Relaxed structures: P4/mmm TiAl(101) on P41212 TeO2(110)

7 cells of TiAl(101) on 2 of TeO2(110), with [12-1] along [001]; the film is strained by +4.3% and +1.5% in the plane and −1.1% along its normal. The learned potential PET-MAD placed the film on the substrate, for up to three pairs of terminations. DFT then relaxed up to 6 Å on each side of the interface, with the rest of the substrate held and the rest of the film rigid, and the same atoms of each slab alone.

The interface (35 Al, 96 O, 48 Te and 35 Ti atoms), relaxed in r2SCAN+rVV10:
214
Lattice="0 7.6001 0 -13.5083 0 0 0 0 46.08" pbc="T T F"
O -8.369 2.938 6.96
O -1.615 2.938 6.96
Te -9.871 2.231 7.657
Te -3.117 2.231 7.657
Te -7.262 7.58 7.765
Te -0.508 7.58 7.765
O -9.163 0.399 7.963
O -2.409 0.399 7.963
O -7.305 6.059 8.832
O -0.55 6.059 8.832
O -13.187 1.213 8.883
O -6.433 1.213 8.883
O -9.71 2.478 9.565
O -2.956 2.478 9.565
O -10.588 5.314 9.669
O -3.834 5.314 9.669
O -12.237 3.252 10.438
O -5.483 3.252 10.438
O -8.152 4.215 10.691
O -1.398 4.215 10.691
Te -10.238 3.938 10.816
Te -3.483 3.938 10.816
Te -6.966 5.653 10.914
Te -0.212 5.653 10.914
Te -13.419 1.886 10.956
Te -6.665 1.886 10.956
Te -10.203 7.555 11.086
Te -3.449 7.555 11.086
O -8.158 7.076 11.315
O -1.403 7.076 11.315
O -12.25 0.441 11.387
O -5.496 0.441 11.387
O -9.763 1.356 12.305
O -3.009 1.356 12.305
O -10.59 6.146 12.304
O -3.836 6.146 12.304
O -13.097 2.395 12.971
O -6.343 2.395 12.971
O -7.132 5.246 13.013
O -0.378 5.246 13.013
O -8.795 3.311 13.927
O -2.041 3.311 13.927
O -11.467 4.289 13.927
O -4.713 4.289 13.927
Te -6.754 3.8 14.18
Te 0 3.8 14.18
Te -9.977 1.9 14.335
Te -3.223 1.9 14.335
Te -10.286 5.7 14.335
Te -3.531 5.7 14.335
Te -6.754 0 14.489
Te 0 0 14.489
O -8.795 0.489 14.742
O -2.041 0.489 14.742
O -11.467 7.111 14.742
O -4.713 7.111 14.742
O -13.101 1.411 15.67
O -6.347 1.411 15.67
O -7.161 6.189 15.67
O -0.407 6.189 15.67
O -9.724 2.389 16.376
O -2.97 2.389 16.376
O -10.539 5.211 16.376
O -3.784 5.211 16.376
O -12.172 3.311 17.304
O -5.418 3.311 17.304
O -8.09 4.289 17.304
O -1.336 4.289 17.304
Te -10.131 3.8 17.557
Te -3.377 3.8 17.557
Te -13.354 1.9 17.712
Te -6.6 1.9 17.712
Te -6.909 5.7 17.712
Te -0.154 5.7 17.712
Te -10.131 0 17.866
Te -3.377 0 17.866
O -12.172 0.489 18.119
O -5.418 0.489 18.119
O -8.09 7.111 18.119
O -1.336 7.111 18.119
O -9.724 1.411 19.047
O -2.97 1.411 19.047
O -10.539 6.189 19.047
O -3.784 6.189 19.047
O -13.101 2.389 19.753
O -6.347 2.389 19.753
O -7.161 5.211 19.753
O -0.407 5.211 19.753
O -8.795 3.311 20.681
O -2.041 3.311 20.681
O -11.467 4.289 20.681
O -4.713 4.289 20.681
Te -6.754 3.8 20.934
Te 0 3.8 20.934
Te -9.977 1.9 21.089
Te -3.223 1.9 21.089
Te -10.286 5.7 21.089
Te -3.531 5.7 21.089
Te -6.754 0 21.243
Te 0 0 21.243
O -8.795 0.489 21.496
O -2.041 0.489 21.496
O -11.467 7.111 21.496
O -4.713 7.111 21.496
O -6.343 1.428 22.38
O -0.436 6.159 22.364
O -13.153 1.388 22.504
O -7.122 6.191 22.534
O -9.585 2.453 23.111
O -2.865 2.467 23.09
O -10.388 5.234 23.094
O -3.77 5.188 23.112
O -12.073 3.336 23.831
O -5.369 3.283 24.129
O -1.25 4.361 24.247
Te -10.139 3.818 24.305
Te -3.294 3.812 24.344
O -7.981 4.345 24.375
Te -6.752 5.765 24.429
Te -13.174 1.92 24.49
Te -6.568 1.881 24.483
Te -0.019 5.793 24.456
Te -3.237 0.108 24.609
Te -9.953 7.494 24.699
O -5.38 0.475 24.823
O -1.144 7.251 24.849
O -11.987 0.531 24.863
O -7.898 7.086 25.056
O -2.908 1.545 25.722
O -10.446 6.025 25.712
O -3.588 6.287 25.792
O -9.59 1.218 26.031
O -12.438 2.844 26.451
O -13.401 5.367 26.47
O -6.588 2.473 26.579
Te -8.222 3.097 27.284
Ti -12.693 4.166 27.525
O -7.679 5.025 27.547
Te -10.633 0.359 27.981
Te -1.579 2.496 28.003
Te -2.893 6.503 28.026
O -11.103 3.792 28.817
O -5.411 4.527 28.988
O -13.019 5.718 29.078
O -4.96 1.305 29.313
Ti -7.198 5.222 29.266
Ti -3.116 0.9 29.834
Ti -11.133 2.236 29.882
Al -6.3 0.239 30.006
Ti -5.232 3.024 30.04
Al -10.009 4.715 30.019
Al -4.353 5.644 30.039
Ti -1.03 6.083 29.978
Al -8.126 2.563 30.08
Al -11.948 6.828 30.071
Ti -9.134 7.407 30.099
Al -0.335 1.41 30.163
Al -2.349 3.591 30.267
Al -10.705 0.344 32.315
Ti -7.723 0.92 32.294
Al -12.628 2.495 32.303
Ti -9.759 3.004 32.273
Al -6.847 3.619 32.266
Ti -3.959 4.077 32.344
Al -1.024 4.62 32.343
Ti -11.603 5.223 32.3
Al -8.708 5.741 32.296
Ti -5.851 6.285 32.27
Al -2.98 6.793 32.259
Ti -0.097 7.356 32.311
Al -4.893 1.341 32.356
Ti -2.064 1.861 32.365
Al -1.714 0.249 34.589
Ti -12.328 0.792 34.589
Al -9.433 1.335 34.589
Ti -6.539 1.878 34.589
Al -3.644 2.421 34.589
Ti -0.749 2.963 34.589
Al -11.363 3.506 34.589
Ti -8.468 4.049 34.589
Al -5.574 4.592 34.589
Ti -2.679 5.135 34.589
Al -13.293 5.678 34.589
Ti -10.398 6.221 34.589
Al -7.503 6.763 34.589
Ti -4.609 7.306 34.589
Al -6.239 0.186 36.867
Ti -3.345 0.74 36.85
Al -0.449 1.272 36.867
Ti -11.064 1.825 36.85
Al -8.168 2.357 36.867
Ti -5.275 2.911 36.85
Al -2.379 3.443 36.867
Ti -12.994 3.997 36.85
Al -10.098 4.529 36.867
Ti -7.205 5.082 36.85
Al -4.309 5.615 36.867
Ti -1.416 6.168 36.85
Al -12.028 6.7 36.867
Ti -9.135 7.254 36.85
Ti -7.866 0.66 39.079
Ti -2.077 1.745 39.079
Ti -9.796 2.831 39.079
Ti -4.007 3.917 39.079
Ti -11.726 5.003 39.079
Ti -5.937 6.088 39.079
Ti -0.147 7.174 39.079
Al -10.789 0.114 39.184
Al -5 1.199 39.184
Al -12.719 2.285 39.184
Al -6.93 3.371 39.184
Al -1.14 4.456 39.184
Al -8.859 5.542 39.184
Al -3.07 6.628 39.184

The strained slab of P4/mmm TiAl(101) alone (35 Al and 35 Ti atoms), relaxed in r2SCAN+rVV10:
70
Lattice="0 7.6001 0 -13.5083 0 0 0 0 22.4" pbc="T T F"
Al -5.876 0.515 6.596
Al -0.087 1.6 6.596
Al -7.806 2.686 6.596
Al -2.017 3.772 6.596
Al -9.736 4.857 6.596
Al -3.947 5.943 6.596
Al -11.666 7.029 6.596
Ti -3.014 1.049 6.73
Ti -10.733 2.135 6.731
Ti -4.944 3.22 6.73
Ti -12.663 4.306 6.731
Ti -6.873 5.392 6.731
Ti -1.084 6.478 6.731
Ti -8.803 7.563 6.731
Al -10.453 0.426 8.919
Ti -7.552 0.968 8.929
Al -4.664 1.512 8.919
Ti -1.762 2.054 8.929
Al -12.383 2.598 8.919
Ti -9.482 3.14 8.929
Al -6.594 3.683 8.919
Ti -3.692 4.225 8.929
Al -0.805 4.769 8.919
Ti -11.411 5.311 8.929
Al -8.524 5.855 8.919
Ti -5.622 6.397 8.929
Al -2.734 6.941 8.919
Ti -13.341 7.482 8.929
Al -1.479 0.357 11.202
Ti -12.093 0.9 11.202
Al -9.198 1.443 11.202
Ti -6.303 1.986 11.202
Al -3.409 2.529 11.202
Ti -0.514 3.071 11.202
Al -11.128 3.614 11.202
Ti -8.233 4.157 11.202
Al -5.338 4.7 11.202
Ti -2.444 5.243 11.202
Al -13.057 5.786 11.202
Ti -10.163 6.329 11.202
Al -7.268 6.871 11.202
Ti -4.374 7.414 11.202
Al -6.003 0.294 13.48
Ti -3.11 0.847 13.463
Al -0.214 1.38 13.48
Ti -10.829 1.933 13.463
Al -7.933 2.465 13.48
Ti -5.04 3.019 13.463
Al -2.144 3.551 13.48
Ti -12.759 4.105 13.463
Al -9.863 4.637 13.48
Ti -6.97 5.19 13.463
Al -4.074 5.723 13.48
Ti -1.18 6.276 13.463
Al -11.793 6.808 13.48
Ti -8.899 7.362 13.463
Ti -7.631 0.768 15.692
Ti -1.842 1.853 15.692
Ti -9.561 2.939 15.692
Ti -3.772 4.025 15.692
Ti -11.491 5.111 15.692
Ti -5.701 6.196 15.692
Ti -13.42 7.282 15.692
Al -10.554 0.221 15.797
Al -4.765 1.307 15.797
Al -12.484 2.393 15.797
Al -6.694 3.478 15.797
Al -0.905 4.564 15.797
Al -8.624 5.65 15.797
Al -2.835 6.736 15.797

The interface (35 Al, 96 O, 48 Te and 35 Ti atoms), relaxed in r2SCAN+rVV10:
214
Lattice="0 7.6001 0 -13.5083 0 0 0 0 46.08" pbc="T T F"
O -8.707 0.999 7.104
O -1.953 0.999 7.104
Te -13.436 0.448 7.567
Te -6.682 0.448 7.567
Te -10.224 1.982 7.572
Te -3.47 1.982 7.572
O -11.292 0.449 7.836
O -4.538 0.449 7.836
O -13.38 1.951 8.68
O -6.626 1.951 8.68
O -7.097 6.646 8.705
O -0.343 6.646 8.705
O -9.777 2.397 9.383
O -3.023 2.397 9.383
O -10.597 5.323 9.446
O -3.843 5.323 9.446
O -8.072 4.394 10.191
O -1.318 4.394 10.191
O -12.178 3.455 10.533
O -5.424 3.455 10.533
Te -10.144 4.003 10.609
Te -3.39 4.003 10.609
Te -6.894 5.776 10.702
Te -0.14 5.776 10.702
Te -13.394 2.041 10.807
Te -6.64 2.041 10.807
Te -10.146 7.571 10.897
Te -3.392 7.571 10.897
O -12.237 0.549 10.976
O -5.483 0.549 10.976
O -8.149 7.1 11.258
O -1.395 7.1 11.258
O -9.803 1.386 12.122
O -3.049 1.386 12.122
O -10.64 6.176 12.106
O -3.886 6.176 12.106
O -7.152 5.154 12.741
O -0.398 5.154 12.741
O -13.082 2.323 12.882
O -6.328 2.323 12.882
O -8.795 3.311 13.748
O -2.041 3.311 13.748
O -11.467 4.289 13.748
O -4.713 4.289 13.748
Te -6.754 3.8 14.001
Te 0 3.8 14.001
Te -9.977 1.9 14.155
Te -3.223 1.9 14.155
Te -10.286 5.7 14.155
Te -3.531 5.7 14.155
Te -6.754 0 14.309
Te 0 0 14.309
O -8.795 0.489 14.562
O -2.041 0.489 14.562
O -11.467 7.111 14.562
O -4.713 7.111 14.562
O -13.101 1.411 15.491
O -6.347 1.411 15.491
O -7.161 6.189 15.491
O -0.407 6.189 15.491
O -9.724 2.389 16.196
O -2.97 2.389 16.196
O -10.539 5.211 16.196
O -3.784 5.211 16.196
O -12.172 3.311 17.125
O -5.418 3.311 17.125
O -8.09 4.289 17.125
O -1.336 4.289 17.125
Te -10.131 3.8 17.378
Te -3.377 3.8 17.378
Te -13.354 1.9 17.532
Te -6.6 1.9 17.532
Te -6.909 5.7 17.532
Te -0.154 5.7 17.532
Te -10.131 0 17.686
Te -3.377 0 17.686
O -12.172 0.489 17.939
O -5.418 0.489 17.939
O -8.09 7.111 17.939
O -1.336 7.111 17.939
O -9.724 1.411 18.868
O -2.97 1.411 18.868
O -10.539 6.189 18.868
O -3.784 6.189 18.868
O -13.101 2.389 19.573
O -6.347 2.389 19.573
O -7.161 5.211 19.573
O -0.407 5.211 19.573
O -8.795 3.311 20.502
O -2.041 3.311 20.502
O -11.467 4.289 20.502
O -4.713 4.289 20.502
Te -6.754 3.8 20.755
Te 0 3.8 20.755
Te -9.977 1.9 20.909
Te -3.223 1.9 20.909
Te -10.286 5.7 20.909
Te -3.531 5.7 20.909
Te -6.754 0 21.063
Te 0 0 21.063
O -8.795 0.489 21.316
O -2.041 0.489 21.316
O -11.467 7.111 21.316
O -4.713 7.111 21.316
O -0.414 6.139 22.173
O -7.146 6.209 22.245
O -13.12 1.343 22.347
O -6.332 1.421 22.343
O -9.63 2.403 22.864
O -3.051 2.385 22.944
O -10.546 5.17 22.928
O -3.852 5.159 22.926
O -1.319 4.266 23.727
O -12.097 3.175 23.93
O -8.049 4.296 23.903
Te -10.086 3.749 24.101
Te -3.284 3.837 24.143
Te -0.107 5.643 24.229
Te -6.572 1.805 24.263
O -5.426 3.283 24.253
Te -13.287 1.771 24.401
Te -6.868 5.685 24.384
Te -10.072 0.042 24.556
O -12.104 0.335 24.746
O -8.051 7.148 24.696
O -1.219 7.091 24.652
Te -3.3 7.519 24.668
O -5.449 0.475 24.911
O -9.682 1.69 25.269
O -3.669 5.984 25.632
O -2.883 1.254 25.91
O -0.377 4.954 26.157
O -12.898 2.295 26.448
O -7.215 5.141 26.358
O -10.179 6.86 26.389
Te -12.375 4.063 26.983
Te -9.375 2.616 27.621
Te -5.676 5.029 27.609
Te -2.153 2.6 27.734
Ti -9.772 7.452 28.01
O -7.958 7.385 28.665
O -0.194 6.199 28.784
O -11.341 0.438 28.905
O -5.506 1.696 29.044
O -3.477 7.188 29.081
Ti -3.7 1.374 29.654
Ti -11.282 2.237 29.699
Ti -13.294 4.459 29.675
Ti -7.704 5.785 29.711
Ti -1.74 6.639 29.729
Al -6.864 0.733 29.802
Ti -5.888 3.417 29.761
Al -12.509 7.088 29.849
Al -0.783 1.84 29.937
Al -10.47 5.073 29.875
Al -4.754 6.174 29.918
Al -8.588 3.073 30.048
Al -2.772 4.012 29.964
Ti -6.358 6.716 32.04
Ti -0.543 0.157 32.067
Al -11.178 0.722 32.147
Ti -8.263 1.317 32.101
Ti -2.487 2.311 32.125
Al -13.08 2.879 32.082
Ti -10.241 3.441 32.143
Al -7.32 4.043 32.149
Ti -4.414 4.512 32.056
Al -1.496 5.028 32.069
Ti -12.136 5.588 32.12
Al -9.259 6.156 32.092
Al -5.377 1.788 32.15
Al -3.459 7.221 32.151
Ti -5.096 0.116 34.393
Al -2.202 0.659 34.393
Ti -12.815 1.202 34.393
Al -9.921 1.744 34.393
Ti -7.026 2.287 34.393
Al -4.131 2.83 34.393
Ti -1.237 3.373 34.393
Al -11.85 3.916 34.393
Ti -8.956 4.459 34.393
Al -6.061 5.002 34.393
Ti -3.167 5.544 34.393
Al -0.272 6.087 34.393
Ti -10.886 6.63 34.393
Al -7.991 7.173 34.393
Ti -9.622 0.063 36.654
Al -6.726 0.596 36.671
Ti -3.833 1.149 36.654
Al -0.937 1.681 36.671
Ti -11.552 2.235 36.654
Al -8.656 2.767 36.671
Ti -5.763 3.321 36.654
Al -2.866 3.853 36.671
Ti -13.482 4.406 36.654
Al -10.585 4.939 36.671
Ti -7.692 5.492 36.654
Al -4.796 6.024 36.671
Ti -1.903 6.578 36.654
Al -12.515 7.11 36.671
Ti -8.354 1.069 38.883
Ti -2.564 2.155 38.883
Ti -10.284 3.241 38.883
Ti -4.494 4.326 38.883
Ti -12.213 5.412 38.883
Ti -6.424 6.498 38.883
Ti -0.635 7.584 38.883
Al -11.277 0.523 38.988
Al -5.487 1.609 38.988
Al -13.206 2.694 38.988
Al -7.417 3.78 38.988
Al -1.628 4.866 38.988
Al -9.347 5.952 38.988
Al -3.558 7.037 38.988
